Relaxed structures: Pm-3m NdZn(111) on Fm-3m Co(111)

1 cell of NdZn(111) on 4 of Co(111), with [01-1] along [10-1]; the film is strained by −4.1% and −4.1% in the plane and +4.4% along its normal. The learned potential PET-MAD placed the film on the substrate, for up to three pairs of terminations. DFT then relaxed up to 6 Å on each side of the interface, with the rest of the substrate held and the rest of the film rigid, and the same atoms of each slab alone.

The interface (24 Co, 6 Nd and 6 Zn atoms), relaxed in r2SCAN+rVV10:
36
Lattice="4.953 0 0 -2.4765 4.2894 0 0 0 38.4" pbc="T T F"
Co 1.238 0.715 7.061
Co 3.715 0.715 7.061
Co 0 2.86 7.061
Co 2.477 2.86 7.061
Co 0 1.43 9.083
Co 2.477 1.43 9.083
Co -1.238 3.575 9.083
Co 1.238 3.575 9.083
Co 0 0 11.105
Co 2.477 0 11.105
Co -1.238 2.145 11.105
Co 1.238 2.145 11.105
Co 1.238 0.715 13.134
Co 3.714 0.715 13.124
Co -0.001 2.859 13.124
Co 2.476 2.859 13.126
Co -0.01 1.434 15.146
Co 2.487 1.435 15.149
Co -1.238 3.562 15.149
Co 1.237 3.574 15.136
Co 1.236 2.154 17.114
Co 0.007 4.284 17.114
Co 2.465 4.284 17.114
Co 3.715 2.143 17.279
Zn 1.235 0.711 19.132
Nd 1.235 3.571 19.744
Zn 3.718 2.135 21.127
Nd 1.232 0.711 22.273
Zn 1.244 3.564 23.326
Nd -1.228 2.131 24.409
Zn 1.248 0.702 25.51
Nd 1.252 3.558 26.644
Zn -1.224 2.124 27.936
Nd 1.256 0.682 28.945
Zn 1.259 3.538 30.071
Nd 3.736 2.104 31.198

The strained slab of Pm-3m NdZn(111) alone (6 Nd and 6 Zn atoms), relaxed in r2SCAN+rVV10:
12
Lattice="4.953 0 0 -2.4765 4.2894 0 0 0 25.6" pbc="T T F"
Zn 1.24 0.711 6.932
Nd 1.255 3.562 7.67
Zn -1.216 2.13 8.648
Nd 1.237 0.715 9.915
Zn 1.241 3.572 10.949
Nd -1.237 2.144 12.004
Zn 1.239 0.714 13.104
Nd 1.243 3.571 14.239
Zn -1.233 2.137 15.531
Nd 1.247 0.694 16.539
Zn 1.25 3.55 17.666
Nd 3.727 2.116 18.792

The interface (24 Co, 6 Nd and 6 Zn atoms), relaxed in r2SCAN+rVV10:
36
Lattice="4.953 0 0 -2.4765 4.2894 0 0 0 38.4" pbc="T T F"
Co 1.238 0.715 6.881
Co 3.715 0.715 6.881
Co 0 2.86 6.881
Co 2.477 2.86 6.881
Co 0 1.43 8.903
Co 2.477 1.43 8.903
Co -1.238 3.575 8.903
Co 1.238 3.575 8.903
Co 0 0 10.925
Co 2.477 0 10.925
Co -1.238 2.145 10.925
Co 1.238 2.145 10.925
Co 3.716 0.716 12.944
Co -0.001 2.858 12.945
Co 2.478 2.859 12.945
Co 1.239 0.714 12.951
Co -0.008 1.434 14.965
Co 2.491 1.437 14.962
Co -1.237 3.559 14.964
Co 1.241 3.573 14.959
Co 0.014 0.007 16.936
Co 2.456 0.012 16.924
Co 1.24 2.13 16.932
Co -1.238 2.144 17.09
Nd 1.194 3.584 19.357
Zn 1.192 0.726 20.964
Nd 3.676 2.152 21.877
Zn 1.194 3.585 22.796
Nd 1.196 0.724 24.093
Zn 3.666 2.158 25.011
Nd 1.19 3.587 26.112
Zn 1.19 0.727 27.371
Nd 3.664 2.152 28.368
Zn 1.182 3.572 29.75
Nd 1.185 0.712 30.968
Zn 3.66 2.143 31.335

The strained slab of Pm-3m NdZn(111) alone (6 Nd and 6 Zn atoms), relaxed in r2SCAN+rVV10:
12
Lattice="4.953 0 0 -2.4765 4.2894 0 0 0 25.6" pbc="T T F"
Nd 1.177 3.596 7.132
Zn 1.183 0.734 8.246
Nd 3.667 2.159 9.353
Zn 1.201 3.583 10.273
Nd 1.196 0.726 11.546
Zn 3.666 2.16 12.447
Nd 1.19 3.59 13.548
Zn 1.19 0.729 14.807
Nd 3.663 2.154 15.805
Zn 1.182 3.574 17.186
Nd 1.185 0.714 18.404
Zn 3.66 2.146 18.771
